Relaxed crystal structures

Pt5Al (P-62m), relaxed in r2SCAN:
{"group": "P-62m", "cell": {"a": 4.797, "c": 4.526}, "sites": [["Pt", "2c", "1/3", "2/3", 0], ["Pt", "3g", 0.3329, 0, 0.5], ["Al", "1a", 0, 0, 0]]}

Pt6AlSi2 (P-62m), relaxed in r2SCAN:
{"group": "P-62m", "cell": {"a": 6.467, "c": 3.671}, "sites": [["Pt", "3f", 0.2776, 0, 0], ["Pt", "3g", 0.6122, 0, 0.5], ["Si", "2c", "1/3", "2/3", 0], ["Al", "1b", 0, 0, 0.5]]}

Pt2Si (P-62m), relaxed in r2SCAN:
{"group": "P-62m", "cell": {"a": 6.471, "c": 3.614}, "sites": [["Pt", "3f", 0.2761, 0, 0], ["Pt", "3g", 0.6184, 0, 0.5], ["Si", "2c", "1/3", "2/3", 0], ["Si", "1b", 0, 0, 0.5]]}

Pt9Al (P-62m), relaxed in r2SCAN:
{"group": "P-62m", "cell": {"a": 4.815, "c": 22.583}, "sites": [["Al", "1a", 0, 0, 0], ["Pt", "2c", "1/3", "2/3", 0], ["Pt", "6i", 0.3282, 0, 0.0987], ["Pt", "6i", 0.6714, 0, 0.2017], ["Al", "2e", 0, 0, 0.2986], ["Pt", "4h", "1/3", "2/3", 0.2994], ["Pt", "6i", 0.3287, 0, 0.3966], ["Pt", "3g", 0.669, 0, 0.5]]}

Pt9Al (P-62m), relaxed in PBEsol:
{"group": "P-62m", "cell": {"a": 4.787, "c": 22.497}, "sites": [["Al", "1a", 0, 0, 0], ["Pt", "2c", "1/3", "2/3", 0], ["Pt", "6i", 0.3289, 0, 0.0988], ["Pt", "6i", 0.6706, 0, 0.2015], ["Al", "2e", 0, 0, 0.2986], ["Pt", "4h", "1/3", "2/3", 0.2995], ["Pt", "6i", 0.3294, 0, 0.397], ["Pt", "3g", 0.6686, 0, 0.5]]}

Ag5Al6O12 (P-62m), relaxed in r2SCAN:
{"group": "P-62m", "cell": {"a": 4.964, "c": 12.088}, "sites": [["Ag", "2c", "1/3", "2/3", 0], ["Ag", "3g", 0.6646, 0, 0.5], ["Al", "6i", 0.326, 0, 0.2463], ["O", "2e", 0, 0, 0.1718], ["O", "4h", "1/3", "2/3", 0.1695], ["O", "6i", 0.6613, 0, 0.3285]]}

Al2Ta3Si2S12 (P-62m), relaxed in r2SCAN:
{"group": "P-62m", "cell": {"a": 5.867, "c": 26.052}, "sites": [["Ta", "1a", 0, 0, 0], ["Ta", "2c", "1/3", "2/3", 0], ["S", "6i", 0.6668, 0, 0.0591], ["S", "6i", 0.3545, 0, 0.1902], ["Si", "2e", 0, 0, 0.2073], ["Al", "4h", "1/3", "2/3", 0.2497], ["Si", "2e", 0, 0, 0.292], ["S", "6i", 0.6456, 0, 0.3091], ["S", "6i", 0.333, 0, 0.4409], ["Ta", "3g", 0.6665, 0, 0.5]]}

Au5Al6O12 (P-62m), relaxed in r2SCAN:
{"group": "P-62m", "cell": {"a": 4.989, "c": 12.042}, "sites": [["Au", "2c", "1/3", "2/3", 0], ["Au", "3g", 0.6638, 0, 0.5], ["Al", "6i", 0.3248, 0, 0.246], ["O", "2e", 0, 0, 0.174], ["O", "4h", "1/3", "2/3", 0.1689], ["O", "6i", 0.6592, 0, 0.3283]]}

AuAlO2 (P63/mmc), relaxed in r2SCAN:
{"group": "P6_3/mmc", "cell": {"a": 2.9, "c": 12.225}, "sites": [["Al", "2a", 0, 0, 0], ["Au", "2c", "1/3", "2/3", 0.25], ["O", "4f", "1/3", "2/3", 0.0771]]}

Au2Al3O6 (P-62m), relaxed in r2SCAN:
{"group": "P-62m", "cell": {"a": 4.976, "c": 11.924}, "sites": [["Au", "1a", 0, 0, 0], ["Au", "3g", 0.6699, 0, 0.5], ["Al", "6i", 0.3418, 0, 0.2406], ["O", "2e", 0, 0, 0.1692], ["O", "4h", "1/3", "2/3", 0.1728], ["O", "6i", 0.6726, 0, 0.3313]]}

Pt5Al6O12 (P-62m), relaxed in r2SCAN:
{"group": "P-62m", "cell": {"a": 4.86, "c": 11.997}, "sites": [["Pt", "2c", "1/3", "2/3", 0], ["Pt", "3g", 0.6635, 0, 0.5], ["Al", "6i", 0.3261, 0, 0.2468], ["O", "2e", 0, 0, 0.1724], ["O", "4h", "1/3", "2/3", 0.1687], ["O", "6i", 0.6606, 0, 0.3312]]}

Au5Al6O12 (P2/m), relaxed in r2SCAN:
{"group": "P2/m", "cell": {"a": 4.983, "b": 8.622, "c": 6.245, "beta": 105.06}, "sites": [["Au", "2i", 0, 0.3248, 0], ["Au", "2j", 0.5, 0.1622, 0], ["Au", "1e", 0.5, 0.5, 0], ["Al", "2k", 0, 0.1559, 0.5], ["Al", "1f", 0, 0.5, 0.5], ["Al", "1g", 0.5, 0, 0.5], ["Al", "2l", 0.5, 0.3317, 0.5], ["O", "2m", 0.1277, 0, 0.3495], ["O", "4o", 0.1147, 0.3317, 0.3428], ["O", "4o", 0.6108, 0.1693, 0.337], ["O", "2n", 0.6163, 0.5, 0.3449]]}

Au5Al6O12 (Amm2), relaxed in r2SCAN:
{"group": "Amm2", "cell": {"a": 23.483, "b": 8.642, "c": 5.014}, "sites": [["Au", "2a", 0, 0, 0.55], ["O", "4c", 0.0718, 0, 0.0444], ["O", "8f", 0.0666, 0.3455, 0.0471], ["Al", "4c", 0.113, 0, 0.3643], ["Al", "8f", 0.1071, 0.3382, 0.378], ["O", "4c", 0.1516, 0, 0.7017], ["O", "8f", 0.1484, 0.3252, 0.7099], ["Au", "4c", 0.24, 0, 0.7085], ["Au", "8f", 0.2389, 0.3319, 0.7086], ["O", "4c", 0.3294, 0, 0.7096], ["O", "8f", 0.3294, 0.3336, 0.7093], ["Al", "4c", 0.3696, 0, 0.3757], ["Al", "8f", 0.3697, 0.3332, 0.3762], ["O", "4c", 0.41, 0, 0.0424], ["O", "8f", 0.4099, 0.3334, 0.0427], ["Au", "2b", 0.5, 0, 0.0423], ["Au", "4e", 0.5, 0.3334, 0.0424]]}
